Relaxed structures: Fd-3m HfW2(110) on Fm-3m Cs2ZrCl6(110)

2 cells of HfW2(110) on 1 of Cs2ZrCl6(110), with [001] along [1-10]; the film is strained by −3.5% and −3.5% in the plane and +2.5% along its normal. The learned potential PET-MAD placed the film on the substrate, for up to three pairs of terminations. DFT then relaxed up to 6 Å on each side of the interface, with the rest of the substrate held and the rest of the film rigid, and the same atoms of each slab alone.

The interface (30 Cl, 10 Cs, 20 Hf, 40 W and 5 Zr atoms), relaxed in r2SCAN+rVV10:
105
Lattice="7.2954 0 0 0 10.3173 0 0 0 46.08" pbc="T T F"
Cl 5.493 0.005 6.894
Cl 1.792 10.313 6.891
Zr 7.294 0.001 8.54
Cl -0.001 2.478 8.618
Cl 7.291 7.84 8.617
Cs 3.649 2.443 8.723
Cs 3.65 7.871 8.71
Cl 1.71 10.316 10.371
Cl 5.577 10.315 10.372
Cl 1.916 5.163 10.512
Cl 5.38 5.152 10.513
Cs 0.002 2.556 12.261
Cl 3.641 2.687 12.302
Zr 3.648 5.16 12.29
Cl 3.649 7.633 12.3
Cs 0.004 7.764 12.261
Cl 1.898 5.159 14.033
Cl 5.397 5.159 14.033
Cl 1.75 0 14.181
Cl 5.546 0 14.181
Zr 0 0 15.931
Cl 0 2.475 15.931
Cs 3.648 2.579 15.931
Cs 3.648 7.738 15.931
Cl 0 7.843 15.931
Cl 1.75 0 17.681
Cl 5.546 0 17.681
Cl 1.898 5.159 17.829
Cl 5.397 5.159 17.829
Zr 3.649 5.163 19.54
Cl 3.656 2.678 19.559
Cl 3.633 7.634 19.595
Cs 0.009 2.412 19.718
Cs 0.008 7.868 19.726
Cl 1.883 5.125 21.313
Cl 5.428 5.17 21.293
Cl 5.649 10.216 21.814
Cl 1.719 10.231 22.118
Cs 3.737 2.707 23.043
Cs 3.618 7.518 23.18
Cl 7.135 2.568 23.321
Cl 7.236 7.696 23.442
Zr 7.184 10.308 23.921
Cl 4.809 10.144 24.869
Cl 1.984 0.946 25.186
W 7.294 2.54 25.752
W 0.097 7.55 25.828
W 5.402 1.132 26.995
W 5.361 8.852 26.985
W 5.431 3.704 27.085
W 5.438 6.284 27.059
Hf 2.67 2.416 27.235
Hf 0.844 4.985 27.173
Hf 2.652 7.534 27.219
Hf 0.804 10.086 27.208
W 3.631 4.988 28.402
W 3.662 10.126 28.448
W 7.251 2.385 28.489
W 7.239 7.542 28.501
W 1.796 1.102 29.847
Hf 4.521 2.394 29.839
W 1.796 3.683 29.849
Hf 6.337 4.969 29.84
Hf 4.515 7.546 29.833
W 1.787 8.835 29.847
Hf 6.323 10.127 29.824
W 1.796 6.253 29.856
W 7.255 2.385 31.234
W 3.616 4.968 31.244
W 7.251 7.553 31.236
W 3.616 10.127 31.23
W 5.437 1.098 32.619
Hf 2.698 2.389 32.618
W 5.439 3.678 32.618
Hf 0.883 4.968 32.62
W 5.437 6.257 32.619
Hf 2.698 7.548 32.618
W 5.439 8.836 32.618
Hf 0.883 10.127 32.62
W 7.257 2.389 33.995
W 3.62 4.967 33.982
W 7.257 7.547 33.995
W 3.62 10.125 33.982
W 1.816 1.09 35.347
W 1.815 3.686 35.349
W 1.816 6.249 35.347
W 1.815 8.844 35.349
Hf 4.531 2.388 35.376
Hf 6.322 4.967 35.37
Hf 4.531 7.547 35.376
Hf 6.322 10.126 35.37
W 7.263 2.389 36.691
W 7.263 7.547 36.691
W 3.643 4.967 36.811
W 3.643 10.126 36.811
Hf 2.68 2.391 37.985
Hf 0.843 4.968 37.99
Hf 2.68 7.55 37.985
Hf 0.843 10.126 37.99
W 5.415 1.085 38.14
W 5.418 3.693 38.147
W 5.415 6.244 38.14
W 5.418 8.852 38.147
W 0.093 2.386 39.206
W 0.093 7.545 39.206

The strained slab of Fd-3m HfW2(110) alone (20 Hf and 40 W atoms), relaxed in r2SCAN+rVV10:
60
Lattice="7.2954 0 0 0 10.3173 0 0 0 26.88" pbc="T T F"
W 0.045 2.393 6.762
W 0.045 7.551 6.762
W 5.412 1.093 7.888
W 5.411 3.692 7.888
W 5.412 6.252 7.888
W 5.411 8.851 7.888
Hf 2.655 2.393 7.975
Hf 0.815 4.972 8.012
Hf 2.655 7.551 7.975
Hf 0.815 10.131 8.012
W 3.62 4.972 9.218
W 3.62 10.131 9.218
W 7.238 2.392 9.333
W 7.238 7.551 9.333
W 1.783 1.1 10.671
Hf 4.504 2.392 10.653
W 1.783 3.685 10.671
Hf 6.31 4.972 10.662
W 1.783 6.259 10.671
Hf 4.504 7.551 10.653
W 1.783 8.844 10.671
Hf 6.31 10.131 10.662
W 7.242 2.392 12.063
W 3.605 4.972 12.055
W 7.242 7.551 12.063
W 3.605 10.131 12.055
W 5.426 1.102 13.44
Hf 2.687 2.393 13.44
W 5.428 3.682 13.439
Hf 0.872 4.973 13.441
W 5.426 6.261 13.44
Hf 2.687 7.552 13.44
W 5.428 8.841 13.439
Hf 0.872 10.132 13.441
W 7.246 2.393 14.817
W 3.609 4.971 14.803
W 7.246 7.552 14.817
W 3.609 10.13 14.803
W 1.805 1.095 16.169
Hf 4.52 2.393 16.197
W 1.804 3.69 16.171
Hf 6.311 4.972 16.191
W 1.805 6.253 16.169
Hf 4.52 7.551 16.197
W 1.804 8.849 16.171
Hf 6.311 10.13 16.191
W 7.252 2.393 17.512
W 7.252 7.552 17.512
W 3.632 4.971 17.632
W 3.632 10.13 17.632
Hf 2.669 2.395 18.806
Hf 0.832 4.972 18.812
Hf 2.669 7.554 18.806
Hf 0.832 10.131 18.812
W 5.404 1.089 18.962
W 5.407 3.697 18.969
W 5.404 6.248 18.962
W 5.407 8.856 18.969
W 0.082 2.39 20.028
W 0.082 7.549 20.028

The interface (30 Cl, 10 Cs, 20 Hf, 40 W and 5 Zr atoms), relaxed in r2SCAN+rVV10:
105
Lattice="7.2954 0 0 0 10.3173 0 0 0 46.08" pbc="T T F"
Cl 5.493 0.005 6.894
Cl 1.792 10.313 6.89
Zr 7.294 0.001 8.539
Cl -0.001 2.478 8.617
Cl 7.291 7.84 8.617
Cs 3.649 2.443 8.723
Cs 3.65 7.871 8.71
Cl 1.71 10.316 10.371
Cl 5.577 10.315 10.371
Cl 1.916 5.163 10.511
Cl 5.38 5.152 10.512
Cs 0.002 2.556 12.261
Cl 3.641 2.687 12.302
Zr 3.648 5.16 12.289
Cl 3.649 7.633 12.299
Cs 0.004 7.764 12.261
Cl 1.898 5.159 14.032
Cl 5.397 5.159 14.032
Cl 1.75 0 14.18
Cl 5.546 0 14.18
Zr 0 0 15.93
Cl 0 2.475 15.93
Cs 3.648 2.579 15.93
Cs 3.648 7.738 15.93
Cl 0 7.843 15.93
Cl 1.75 0 17.68
Cl 5.546 0 17.68
Cl 1.898 5.159 17.828
Cl 5.397 5.159 17.828
Cs 0.009 2.562 19.619
Cl 3.658 2.69 19.647
Zr 3.647 5.17 19.559
Cl 3.65 7.65 19.622
Cs 0.005 7.769 19.613
Cl 1.792 5.177 21.226
Cl 5.411 5.189 21.307
Cl 0.69 8.8 22.802
Cl 0.699 1.741 22.863
Cs 3.496 3.22 23.396
Cs 3.435 7.224 23.383
Cl 3.035 0.046 24.932
Zr 0.496 0.078 24.896
Cl 6.007 5.555 25.029
Cl 5.763 8.857 25.048
Cl 5.766 1.664 25.096
W 2.17 1.357 26.987
W 2.158 8.974 26.965
Hf 4.95 0.009 27.124
W 2.202 3.89 27.067
W 2.197 6.428 27.07
Hf 6.824 7.719 27.096
Hf 6.845 2.575 27.188
Hf 4.834 5.176 27.176
W 0.43 10.314 28.343
W 4 2.602 28.414
W 4 7.733 28.392
W 0.418 5.159 28.472
Hf 3.103 0.001 29.769
W 5.864 1.289 29.77
Hf 1.31 2.58 29.804
W 5.853 3.874 29.793
Hf 3.109 5.167 29.822
W 5.853 6.457 29.782
Hf 1.308 7.743 29.782
W 5.863 9.034 29.754
W 0.383 0 31.166
W 4.037 2.581 31.178
W 0.379 5.165 31.196
W 4.037 7.747 31.172
Hf 4.949 0.006 32.564
W 2.208 1.294 32.563
Hf 6.764 2.585 32.563
W 2.21 3.874 32.562
Hf 4.949 5.165 32.564
W 2.208 6.453 32.563
Hf 6.764 7.744 32.563
W 2.21 9.033 32.562
W 0.386 0.005 33.933
W 4.032 2.586 33.934
W 0.386 5.163 33.933
W 4.032 7.744 33.934
Hf 3.119 0.006 35.313
W 5.857 1.295 35.276
Hf 1.3 2.585 35.313
W 5.857 3.874 35.276
Hf 3.119 5.165 35.313
W 5.857 6.454 35.276
Hf 1.3 7.744 35.313
W 5.857 9.033 35.276
W 0.394 0.005 36.69
W 4.027 2.585 36.692
W 0.394 5.164 36.69
W 4.027 7.744 36.692
Hf 4.908 0.01 37.946
Hf 6.807 2.585 37.943
Hf 4.908 5.168 37.946
Hf 6.807 7.743 37.943
W 2.209 1.291 38.171
W 2.216 3.87 38.166
W 2.209 6.45 38.171
W 2.216 9.028 38.166
W 4.312 2.585 39.224
W 0.119 5.156 39.221
W 4.312 7.744 39.224
W 0.119 10.315 39.221

The strained slab of Fd-3m HfW2(110) alone (20 Hf and 40 W atoms), relaxed in r2SCAN+rVV10:
60
Lattice="7.2954 0 0 0 10.3173 0 0 0 25.6" pbc="T T F"
W 2.166 1.282 6.685
W 2.168 3.861 6.684
W 2.166 6.441 6.685
W 2.168 9.02 6.684
Hf 6.809 2.572 6.819
Hf 4.821 5.152 6.819
Hf 6.809 7.731 6.819
Hf 4.821 10.31 6.819
W 3.985 2.572 8.02
W 0.349 5.151 8.02
W 3.985 7.731 8.02
W 0.349 10.31 8.02
W 5.815 1.283 9.42
Hf 1.282 2.572 9.41
W 5.815 3.862 9.42
Hf 3.053 5.152 9.41
W 5.815 6.441 9.42
Hf 1.282 7.731 9.41
W 5.815 9.021 9.42
Hf 3.053 10.31 9.41
W 3.992 2.572 10.817
W 0.342 5.152 10.816
W 3.992 7.731 10.817
W 0.342 10.31 10.816
W 2.166 1.282 12.199
Hf 6.723 2.573 12.198
W 2.168 3.862 12.197
Hf 4.907 5.153 12.199
W 2.166 6.441 12.199
Hf 6.723 7.732 12.198
W 2.168 9.021 12.197
Hf 4.907 10.311 12.199
W 3.99 2.573 13.569
W 0.344 5.151 13.568
W 3.99 7.732 13.569
W 0.344 10.31 13.568
W 5.815 1.283 14.911
Hf 1.258 2.573 14.948
W 5.815 3.862 14.912
Hf 3.077 5.153 14.948
W 5.815 6.441 14.911
Hf 1.258 7.732 14.948
W 5.815 9.02 14.912
Hf 3.077 10.311 14.948
W 3.985 2.573 16.327
W 0.352 5.151 16.326
W 3.985 7.732 16.327
W 0.352 10.31 16.326
Hf 6.766 2.572 17.578
Hf 4.866 5.156 17.582
Hf 6.766 7.731 17.578
Hf 4.866 10.315 17.582
W 2.167 1.279 17.806
W 2.174 3.857 17.801
W 2.167 6.438 17.806
W 2.174 9.016 17.801
W 4.27 2.573 18.859
W 0.077 5.144 18.856
W 4.27 7.731 18.859
W 0.077 10.303 18.856

The interface (30 Cl, 10 Cs, 20 Hf, 40 W and 5 Zr atoms), relaxed in r2SCAN+rVV10:
105
Lattice="7.2954 0 0 0 10.3173 0 0 0 46.08" pbc="T T F"
Cl 5.493 0.005 6.871
Cl 1.792 10.313 6.868
Zr 7.294 0.001 8.517
Cl -0.001 2.478 8.595
Cl 7.291 7.84 8.595
Cs 3.649 2.443 8.7
Cs 3.65 7.871 8.687
Cl 1.71 10.316 10.348
Cl 5.577 10.315 10.349
Cl 1.916 5.163 10.489
Cl 5.38 5.152 10.49
Cs 0.002 2.556 12.238
Cs 0.004 7.764 12.238
Cl 3.641 2.687 12.28
Zr 3.648 5.16 12.267
Cl 3.649 7.633 12.277
Cl 1.898 5.159 14.01
Cl 5.397 5.159 14.01
Cl 1.75 0 14.158
Cl 5.546 0 14.158
Zr 0 0 15.908
Cl 0 2.475 15.908
Cs 3.648 2.579 15.908
Cs 3.648 7.738 15.908
Cl 0 7.843 15.908
Cl 1.75 0 17.658
Cl 5.546 0 17.658
Cl 1.898 5.159 17.806
Cl 5.397 5.159 17.806
Cs 0.009 2.597 19.527
Cs 7.289 7.719 19.526
Cl 3.644 2.686 19.572
Zr 3.648 5.159 19.553
Cl 3.653 7.632 19.57
Cl 1.902 5.166 21.329
Cl 5.398 5.153 21.326
Cl 5.522 0.034 21.363
Cl 1.79 10.275 21.361
Zr 0.01 10.315 23.05
Cl 0.124 2.47 23.214
Cs 3.706 2.631 23.189
Cs 3.608 7.685 23.195
Cl 7.189 7.844 23.223
Cl 5.469 0.119 24.788
Cl 1.841 10.201 24.791
W 5.684 1.195 27.029
W 1.643 9.111 27.029
W 1.626 3.902 27.068
W 5.704 6.407 27.068
W 3.665 5.154 28.133
W 3.682 2.575 28.162
W 3.647 7.732 28.162
W 3.665 10.312 28.2
Hf 0.931 1.282 28.337
Hf 6.385 3.837 28.3
Hf 0.945 6.47 28.3
Hf 6.398 9.025 28.338
W 5.479 1.285 29.634
W 1.844 3.865 29.597
W 5.486 6.442 29.597
W 1.851 9.021 29.634
Hf 2.763 1.287 30.992
W 0.017 2.577 31.019
Hf 4.567 3.868 30.982
W 0.018 5.153 31.014
Hf 2.763 6.438 30.982
W 0.018 7.73 31.019
Hf 4.567 9.02 30.992
W 0.017 10.312 31.024
W 5.489 1.284 32.389
W 1.841 3.865 32.39
W 5.489 6.442 32.389
W 1.841 9.023 32.39
Hf 0.925 1.285 33.759
W 3.666 2.574 33.758
Hf 6.405 3.864 33.76
W 3.664 5.152 33.76
Hf 0.925 6.443 33.759
W 3.666 7.732 33.758
Hf 6.405 9.023 33.76
W 3.664 10.311 33.76
W 5.494 1.285 35.117
W 1.84 3.863 35.119
W 5.494 6.443 35.117
W 1.84 9.022 35.119
Hf 2.779 1.284 36.507
W 0.019 2.574 36.502
Hf 4.551 3.864 36.506
W 0.019 5.154 36.5
Hf 2.779 6.443 36.507
W 0.019 7.733 36.502
Hf 4.551 9.023 36.506
W 0.019 10.312 36.5
W 5.49 1.285 37.932
W 1.847 3.864 37.937
W 5.49 6.443 37.932
W 1.847 9.023 37.937
Hf 0.973 1.285 39.07
Hf 6.36 3.865 39.069
Hf 0.973 6.444 39.07
Hf 6.36 9.024 39.069
W 3.669 2.573 39.214
W 3.669 5.155 39.213
W 3.669 7.732 39.214
W 3.669 10.314 39.213

The strained slab of Fd-3m HfW2(110) alone (20 Hf and 40 W atoms), relaxed in r2SCAN+rVV10:
60
Lattice="7.2954 0 0 0 10.3173 0 0 0 25.6" pbc="T T F"
W 5.702 1.284 6.714
W 1.629 3.864 6.714
W 5.702 6.443 6.714
W 1.629 9.022 6.714
W 3.665 2.574 7.812
W 3.665 5.153 7.813
W 3.665 7.732 7.812
W 3.665 10.312 7.813
Hf 0.94 1.284 7.969
Hf 6.391 3.863 7.969
Hf 0.94 6.443 7.969
Hf 6.391 9.022 7.969
W 5.486 1.284 9.256
W 1.845 3.864 9.256
W 5.486 6.443 9.256
W 1.845 9.022 9.256
Hf 2.763 1.284 10.631
Hf 4.568 3.863 10.631
Hf 2.763 6.443 10.631
Hf 4.568 9.022 10.631
W 0.018 2.574 10.666
W 0.018 5.153 10.666
W 0.018 7.733 10.666
W 0.018 10.312 10.666
W 5.49 1.283 12.033
W 1.841 3.864 12.034
W 5.49 6.442 12.033
W 1.841 9.023 12.034
Hf 0.925 1.285 13.402
W 3.666 2.574 13.402
Hf 6.406 3.864 13.403
W 3.664 5.152 13.403
Hf 0.925 6.443 13.402
W 3.666 7.732 13.402
Hf 6.406 9.023 13.403
W 3.664 10.311 13.403
W 5.494 1.285 14.76
W 1.84 3.863 14.762
W 5.494 6.443 14.76
W 1.84 9.021 14.762
W 0.019 2.574 16.145
Hf 4.552 3.864 16.149
W 0.019 5.153 16.143
W 0.019 7.733 16.145
Hf 4.552 9.023 16.149
W 0.019 10.312 16.143
Hf 2.78 1.284 16.15
Hf 2.78 6.442 16.15
W 5.49 1.284 17.575
W 1.848 3.864 17.58
W 5.49 6.443 17.575
W 1.848 9.023 17.58
Hf 0.974 1.285 18.713
Hf 6.361 3.865 18.712
Hf 0.974 6.444 18.713
Hf 6.361 9.023 18.712
W 3.669 2.573 18.857
W 3.669 5.155 18.856
W 3.669 7.732 18.857
W 3.669 10.314 18.856
